Relaxed structures: Zr4GaGe7

In Zr4GaGe7, one Zr atom in 16 (next to 10 Ge) was replaced by Ti, Y or Hf. All runs used one cell of 48 atoms, in which the atoms and the lattice relaxed.

Zr4GaGe7 (C2), relaxed in r2SCAN:
{"group": "C2", "cell": {"a": 5.369, "b": 5.367, "c": 15.341, "beta": 100.05}, "sites": [["Ga", "2a", 0, 0, 0], ["Ge", "2a", 0, 0.4999, 0], ["Ge", "2b", 0, 0.25, 0.5], ["Ge", "2b", 0, 0.7499, 0.5], ["Ge", "4c", 0.1531, 0.5, 0.306], ["Ge", "4c", 0.1563, 0.7501, 0.8127], ["Zr", "4c", 0.1764, 0.2501, 0.8529], ["Zr", "4c", 0.1778, 0.9999, 0.3557]]}

Zr4GaGe7 (C2), relaxed in PBEsol:
{"group": "C2", "cell": {"a": 5.346, "b": 5.344, "c": 15.064, "beta": 100.2}, "sites": [["Ga", "2a", 0, 0.9999, 0], ["Ge", "2a", 0, 0.4999, 0], ["Ge", "2b", 0, 0.2501, 0.5], ["Ge", "2b", 0, 0.75, 0.5], ["Ge", "4c", 0.154, 0.5, 0.3078], ["Ge", "4c", 0.1574, 0.7501, 0.8148], ["Zr", "4c", 0.1758, 0.2501, 0.8517], ["Zr", "4c", 0.1772, 0.9999, 0.3545]]}

Zr4GaGe7 (C2), relaxed in r2SCAN+D3(BJ)-ATM:
{"group": "C2", "cell": {"a": 5.351, "b": 5.35, "c": 15.268, "beta": 100.07}, "sites": [["Ga", "2a", 0, 0, 0], ["Ge", "2a", 0, 0.4999, 0], ["Ge", "2b", 0, 0.25, 0.5], ["Ge", "2b", 0, 0.75, 0.5], ["Ge", "4c", 0.1531, 0.5, 0.3061], ["Ge", "4c", 0.1564, 0.7501, 0.8129], ["Zr", "4c", 0.1763, 0.2501, 0.8528], ["Zr", "4c", 0.1777, 0.9999, 0.3555]]}

Ti substituting for Zr (next to 10 Ge) in Zr4GaGe7 (C2), 1 in 16, relaxed in r2SCAN:
48
Lattice="-7.5786 -0.0015 -0.0012 0.0015 7.5785 0.001 1.8928 1.893 -15.0568" pbc="T T T"
Ge -3.791 3.785 -15.05
Ga -1.896 5.682 -15.055
Ga 1.893 5.682 -15.052
Ga -5.686 1.892 -15.044
Ga -1.896 1.892 -15.048
Ge 0 3.785 -15.048
Ge -3.791 7.577 -15.049
Ge 0.001 7.578 -15.047
Zr -3.79 1.893 -12.824
Zr -0.003 1.893 -12.823
Zr -3.793 5.682 -12.83
Zr 0.001 5.683 -12.829
Ge -5.685 3.788 -12.205
Ge -1.896 3.799 -12.224
Ge -5.685 7.575 -12.203
Ge -1.895 7.566 -12.223
Ge -3.755 3.827 -10.417
Ge -0.035 3.828 -10.416
Ge -3.754 7.537 -10.415
Ge -0.034 7.537 -10.415
Zr -5.684 1.892 -9.715
Zr -1.895 1.893 -9.707
Zr -5.684 5.681 -9.71
Ti -1.895 5.681 -9.674
Ge -1.895 3.808 -7.568
Ge -3.766 5.682 -7.567
Ge -0.023 5.683 -7.566
Ge -1.894 7.557 -7.567
Ge -3.792 1.893 -7.543
Ge 0.001 1.894 -7.543
Ge -5.684 3.786 -7.543
Ge -5.683 7.577 -7.542
Zr -3.786 3.79 -5.373
Zr -0.002 3.791 -5.372
Zr -3.785 7.574 -5.372
Zr -0.001 7.575 -5.371
Ge -5.684 1.893 -4.618
Ge -1.895 1.893 -4.62
Ge -5.684 5.682 -4.625
Ge -1.895 5.682 -4.614
Ge -5.684 3.789 -2.83
Ge -1.895 3.788 -2.821
Ge -5.684 7.576 -2.83
Ge -1.894 7.578 -2.821
Zr -3.79 1.893 -2.217
Zr -0.001 1.894 -2.217
Zr -3.791 5.684 -2.216
Zr 0.001 5.684 -2.216

Ti substituting for Zr (next to 10 Ge) in Zr4GaGe7 (C2), 1 in 16, relaxed in PBEsol:
48
Lattice="-7.5443 -0.0009 -0.0009 0.0009 7.5457 0.001 1.8845 1.8848 -14.7825" pbc="T T T"
Ga -5.659 1.884 -14.77
Ga -1.887 1.884 -14.775
Ge -3.773 3.769 -14.776
Ge -0.001 3.769 -14.774
Ga -5.659 5.656 -14.777
Ge -3.773 7.544 -14.775
Ge 0 7.544 -14.773
Zr -3.772 1.885 -12.574
Zr -0.003 1.885 -12.573
Zr -3.774 5.658 -12.578
Zr 0 5.658 -12.578
Ge -5.66 3.772 -12.012
Ge -1.887 3.78 -12.032
Ge -5.659 7.542 -12.011
Ge -1.887 7.535 -12.031
Ge -3.738 3.81 -10.201
Ge -0.035 3.81 -10.2
Ge -3.738 7.505 -10.2
Ge -0.034 7.506 -10.2
Zr -5.659 1.884 -9.555
Zr -1.887 1.884 -9.546
Zr -5.659 5.657 -9.549
Ti -1.886 5.657 -9.516
Ge -3.775 1.885 -7.405
Ge 0.001 1.886 -7.404
Ge -5.659 3.772 -7.404
Ge -1.886 3.79 -7.429
Ge -3.751 5.658 -7.428
Ge -0.023 5.659 -7.428
Ge -5.658 7.543 -7.403
Ge -1.886 7.526 -7.428
Zr -3.769 3.775 -5.257
Zr -0.002 3.775 -5.257
Zr -3.769 7.542 -5.257
Zr -0.002 7.542 -5.256
Ge -5.659 1.885 -4.561
Ge -1.887 1.885 -4.562
Ge -5.658 5.658 -4.566
Ge -1.886 5.658 -4.556
Ge -5.659 3.773 -2.747
Ge -1.886 3.772 -2.739
Ge -5.658 7.544 -2.747
Ge -1.886 7.546 -2.739
Zr -3.772 1.885 -2.196
Zr -0.001 1.886 -2.194
Zr -3.773 5.659 -2.194
Zr 0.001 5.66 -2.192
Ga -3.771 3.772 0.001

Y substituting for Zr (next to 10 Ge) in Zr4GaGe7 (C2), 1 in 16, relaxed in r2SCAN:
48
Lattice="-7.6029 -0.0003 -0.001 0.0003 7.6144 0.0007 1.8988 1.9024 -15.1787" pbc="T T T"
Zr -3.799 1.903 -12.976
Zr -0.006 1.903 -12.975
Zr -3.81 5.71 -12.966
Zr 0.005 5.71 -12.965
Ge -5.704 3.794 -12.353
Ge -5.704 7.626 -12.355
Ge -1.902 3.797 -12.342
Ge -1.902 7.623 -12.344
Ge -3.832 3.772 -10.575
Ge 0.03 3.773 -10.574
Ge -3.833 7.647 -10.576
Ge 0.029 7.647 -10.575
Zr -5.703 1.902 -9.778
Zr -1.902 1.902 -9.772
Zr -5.703 5.709 -9.768
Y -1.902 5.71 -9.804
Ge -3.799 1.902 -7.568
Ge -0.003 1.903 -7.568
Ge -5.702 3.805 -7.569
Ge -5.703 7.614 -7.569
Ge -1.901 3.787 -7.546
Ge -3.825 5.711 -7.546
Ge 0.022 5.71 -7.546
Ge -1.901 7.633 -7.546
Zr -3.803 3.804 -5.373
Zr 0.001 3.804 -5.373
Zr -3.803 7.616 -5.373
Zr 0.001 7.616 -5.373
Ge -5.703 1.903 -4.638
Ge -1.901 1.903 -4.635
Ge -5.703 5.71 -4.63
Ge -1.901 5.71 -4.637
Ge -5.703 3.806 -2.833
Ge -1.901 3.807 -2.841
Ge -5.702 7.615 -2.834
Ge -1.902 7.615 -2.842
Zr -3.803 1.906 -2.235
Zr 0 1.904 -2.237
Zr -3.801 5.709 -2.237
Zr -0.002 5.71 -2.238
Ge -5.702 1.905 -0.01
Ge -1.9 1.905 -0.011
Ga -3.802 3.807 -0.004
Ga 0 3.807 -0.007
Ge -5.702 5.709 -0.011
Ge -1.899 5.709 -0.012
Ga -3.802 7.614 -0.02
Ga 0.001 7.615 -0.019

Y substituting for Zr (next to 10 Ge) in Zr4GaGe7 (C2), 1 in 16, relaxed in PBEsol:
48
Lattice="-7.5694 0.0002 -0.0012 -0.0002 7.5769 0.0005 1.89 1.8931 -14.8964" pbc="T T T"
Zr -3.784 1.893 -12.712
Zr -0.005 1.894 -12.712
Zr -3.794 5.682 -12.706
Zr 0.005 5.682 -12.706
Ge -5.679 3.777 -12.147
Ge -1.894 3.779 -12.14
Ge -5.68 7.587 -12.15
Ge -1.894 7.584 -12.142
Ge -3.813 3.757 -10.345
Ge 0.026 3.757 -10.344
Ge -3.813 7.607 -10.347
Ge 0.026 7.607 -10.346
Zr -5.678 1.893 -9.614
Zr -1.894 1.893 -9.61
Zr -5.678 5.682 -9.606
Y -1.894 5.682 -9.64
Ge -3.785 1.894 -7.431
Ge -0.003 1.894 -7.432
Ge -5.678 3.786 -7.432
Ge -1.894 3.771 -7.411
Ge -3.805 5.683 -7.412
Ge 0.017 5.682 -7.412
Ge -5.679 7.578 -7.432
Ge -1.894 7.594 -7.41
Zr -3.787 3.785 -5.26
Zr 0.001 3.785 -5.26
Zr -3.787 7.579 -5.26
Zr 0.001 7.579 -5.26
Ge -5.679 1.894 -4.58
Ge -1.893 1.894 -4.578
Ge -5.679 5.682 -4.575
Ge -1.893 5.682 -4.58
Ge -5.678 3.788 -2.753
Ge -1.892 3.788 -2.76
Ge -5.677 7.578 -2.754
Ge -1.893 7.578 -2.761
Zr -3.786 1.896 -2.21
Zr 0 1.895 -2.211
Zr -3.784 5.681 -2.211
Zr -0.002 5.683 -2.212
Ge -5.677 1.896 -0.008
Ge -1.892 1.895 -0.009
Ga -3.785 3.788 -0.003
Ga 0 3.788 -0.005
Ge -5.677 5.682 -0.01
Ge -1.891 5.682 -0.01
Ga -3.785 7.577 -0.016
Ga 0.001 7.577 -0.014

Hf substituting for Zr (next to 10 Ge) in Zr4GaGe7 (C2), 1 in 16, relaxed in r2SCAN:
48
Lattice="-7.589 -0.0016 -0.0012 0.0016 7.5884 0.0012 1.8953 1.8952 -15.0939" pbc="T T T"
Ga -1.899 1.894 -15.09
Ga 1.895 1.895 -15.091
Ge -3.795 3.79 -15.093
Ge -0.001 3.791 -15.092
Ga 1.896 5.689 -15.091
Ge -3.795 7.585 -15.092
Ge 0 7.586 -15.091
Zr -3.798 1.895 -12.868
Zr 0 1.896 -12.868
Zr -3.794 5.689 -12.871
Zr -0.003 5.69 -12.871
Ge -5.693 3.795 -12.263
Ge -1.899 3.794 -12.265
Ge -5.692 7.583 -12.262
Ge -1.898 7.585 -12.264
Ge -3.789 3.797 -10.467
Ge -0.006 3.798 -10.466
Ge -3.788 7.581 -10.467
Ge -0.005 7.581 -10.466
Zr -5.692 1.894 -9.73
Zr -1.898 1.895 -9.727
Zr -5.692 5.688 -9.726
Hf -1.897 5.689 -9.723
Ge -3.796 1.895 -7.552
Ge 0 1.896 -7.551
Ge -5.692 3.791 -7.551
Ge -1.897 3.797 -7.555
Ge -3.79 5.689 -7.555
Ge -0.004 5.69 -7.554
Ge -5.691 7.587 -7.551
Ge -1.897 7.582 -7.554
Zr -3.793 3.793 -5.374
Zr 0 3.793 -5.374
Zr -3.793 7.586 -5.374
Zr 0.001 7.587 -5.373
Ge -5.692 1.895 -4.62
Ge -1.898 1.896 -4.621
Ge -5.691 5.689 -4.622
Ge -1.897 5.69 -4.619
Ge -5.692 3.793 -2.829
Ge -1.897 3.793 -2.827
Ge -5.691 7.587 -2.829
Ge -1.897 7.588 -2.827
Zr -3.795 1.896 -2.22
Zr -0.001 1.897 -2.22
Zr -3.795 5.691 -2.22
Zr 0 5.692 -2.22
Ga -3.794 3.793 0.001

Hf substituting for Zr (next to 10 Ge) in Zr4GaGe7 (C2), 1 in 16, relaxed in PBEsol:
48
Lattice="-7.556 -0.001 -0.001 0.001 7.5561 0.001 1.8873 1.8873 -14.817" pbc="T T T"
Ga -1.89 1.886 -14.815
Ga 1.888 1.887 -14.815
Ge -0.001 3.775 -14.815
Ga 1.888 5.665 -14.814
Ge -3.778 7.553 -14.815
Ge 0 7.554 -14.815
Zr -3.781 1.887 -12.616
Zr 0 1.888 -12.615
Zr -3.777 5.665 -12.617
Zr -0.003 5.666 -12.617
Ge -5.668 3.779 -12.069
Ge -1.89 3.777 -12.071
Ge -5.668 7.551 -12.069
Ge -1.89 7.554 -12.071
Ge -3.773 3.78 -10.249
Ge -0.005 3.781 -10.248
Ge -3.773 7.55 -10.249
Ge -0.005 7.551 -10.248
Zr -5.668 1.886 -9.568
Zr -1.89 1.887 -9.565
Zr -5.667 5.665 -9.565
Hf -1.89 5.665 -9.562
Ge -3.78 1.888 -7.412
Ge -0.001 1.888 -7.412
Ge -5.667 3.776 -7.412
Ge -1.889 3.78 -7.415
Ge -3.775 5.666 -7.415
Ge -0.004 5.667 -7.414
Ge -5.667 7.555 -7.411
Ge -1.889 7.551 -7.414
Zr -3.777 3.777 -5.258
Zr 0 3.778 -5.257
Zr -3.777 7.554 -5.257
Zr 0 7.555 -5.257
Ge -5.668 1.887 -4.563
Ge -1.89 1.888 -4.563
Ge -5.667 5.665 -4.564
Ge -1.889 5.666 -4.561
Ge -5.667 3.777 -2.747
Ge -1.889 3.778 -2.744
Ge -5.667 7.555 -2.746
Ge -1.889 7.556 -2.744
Zr -3.779 1.888 -2.198
Zr -0.001 1.889 -2.197
Zr -3.778 5.667 -2.198
Zr 0 5.667 -2.197
Ge -5.666 1.888 0.001
Ga -3.777 3.777 0.001

Hf substituting for Zr (next to 10 Ge) in Zr4GaGe7 (C2), 1 in 16, relaxed in r2SCAN+D3(BJ)-ATM:
48
Lattice="-7.5641 -0.0014 -0.0011 0.0014 7.5639 0.0011 1.8893 1.8893 -15.018" pbc="T T T"
Ga -1.893 1.889 -15.015
Ga 1.889 1.89 -15.015
Ge -3.783 3.779 -15.017
Ge -0.001 3.779 -15.016
Ga 1.89 5.671 -15.015
Ge -3.783 7.561 -15.016
Ge 0 7.562 -15.015
Zr -3.786 1.889 -12.802
Zr 0 1.89 -12.801
Zr -3.781 5.671 -12.804
Zr -0.003 5.672 -12.804
Ge -5.674 3.783 -12.205
Ge -1.892 3.782 -12.206
Ge -5.674 7.558 -12.204
Ge -1.892 7.561 -12.206
Ge -3.777 3.785 -10.413
Ge -0.006 3.786 -10.412
Ge -3.776 7.557 -10.412
Ge -0.005 7.557 -10.412
Zr -5.674 1.888 -9.684
Zr -1.892 1.889 -9.681
Zr -5.673 5.67 -9.681
Hf -1.891 5.671 -9.677
Ge -3.783 1.889 -7.514
Ge 0 1.89 -7.513
Ge -5.673 3.779 -7.513
Ge -1.891 3.785 -7.517
Ge -3.778 5.671 -7.517
Ge -0.004 5.672 -7.516
Ge -5.673 7.562 -7.513
Ge -1.891 7.558 -7.516
Zr -3.781 3.781 -5.344
Zr 0 3.781 -5.344
Zr -3.78 7.562 -5.344
Zr 0.001 7.562 -5.343
Ge -5.674 1.889 -4.599
Ge -1.891 1.89 -4.6
Ge -5.673 5.671 -4.6
Ge -1.891 5.671 -4.597
Ge -5.674 3.781 -2.811
Ge -1.891 3.781 -2.809
Ge -5.673 7.563 -2.811
Ge -1.891 7.564 -2.809
Zr -3.783 1.89 -2.211
Zr -0.001 1.89 -2.211
Zr -3.782 5.672 -2.211
Zr 0 5.673 -2.211
Ga -3.781 3.781 0.001
